MgIn2SeSTe2 (P1)

This crystal was modelled from MgIn2Se2Te2 (C2; itself a constructed crystal) by replacing 50% of the Se by S in an ordered pattern.

How was it computed?
Our DFT code relaxed the cell in HSE06, with our DFT code's soft PAW datasets, plane waves to 420 eV, Gaussian smearing of 0.02 eV, and energies, forces and stresses corrected to twice the k-points along each axis by r2SCAN's change. A copy was also relaxed with r2SCAN (our DFT code) and the machine-learned potential PET-OMat-S.

Computing times, on virtual CPUs of a shared AMD EPYC server
Method | k-points | One run
HSE06 (our DFT code) | 2×2×3 | 78 s on 1 CPU
r2SCAN (our DFT code) | 5×5×6 | 3.5 min on 1 CPU
r2SCAN+D4 (VASP) | 5×5×6 | not given
mBEEF (VASP) | 5×5×6 | not given
PBE0-1/3 (our DFT code) | 2×2×3 | 81 s on 1 CPU
PET-OMat-S | n/a | under 1 s on 1 CPU
One run is the wall time to compute the 7-atom cell from scratch, at fixed geometry with those k-points, plus any analysis of its bands, orbitals and charges, which differs between methods. Semilocal runs correct the energies, forces and stresses of HSE06 (our DFT code) and PBE0-1/3 (our DFT code) for a coarse k-mesh, and a single run's time leaves them out.

Spin-orbit coupling is left out of the properties listed below, though the crystal holds Te. The formation energy's elemental references include the S8 molecule. The HSE06 k-mesh is coarse, which can put its gap about 0.05 eV off.

Where are the atoms?
The crystal is triclinic (P1). Its primitive cell in extended XYZ format, in Å:
7
Lattice="-7.2986 0 -0.0196 2.3584 -6.8978 0.0388 2.4304 3.3566 4.4185" pbc="T T T"
Mg 2.355 3.344 4.412
S -2.354 -0.964 0.071
Se -4.865 -4.302 0.016
In 0.055 -0.118 4.426
In -3.481 -0.175 2.159
Te -0.955 -4.306 2.261
Te 1.252 -1.226 2.168

What is known of its stability?
At 0 K, PBEsol in our DFT code finds no imaginary vibration at the zone centre.

What does the calculation predict?
Method | Band gap (eV) | Formation energy (eV/atom) | Volume per atom (Å³) | Bulk modulus (GPa)
HSE06 | 1.95 | −0.752 | 31.84 | 27
r2SCAN | 1.59 | −0.790 | 31.77 | 28
PET-OMat-S | n/a | −0.628 | 32.46 | 25

In HSE06 the gap is direct. PBE0-1/3 typically makes a semiconductor's gap 1.1 eV too wide. The hybrid PBE0-1/3 in our DFT code disagrees on the band gap, giving 3.18 eV. Local-orbital WC in the program GPAW disagrees on the band gap, giving 1.02 eV. Local-orbital optB88-vdW in the program CP2K has no result, as it failed a test of convergence.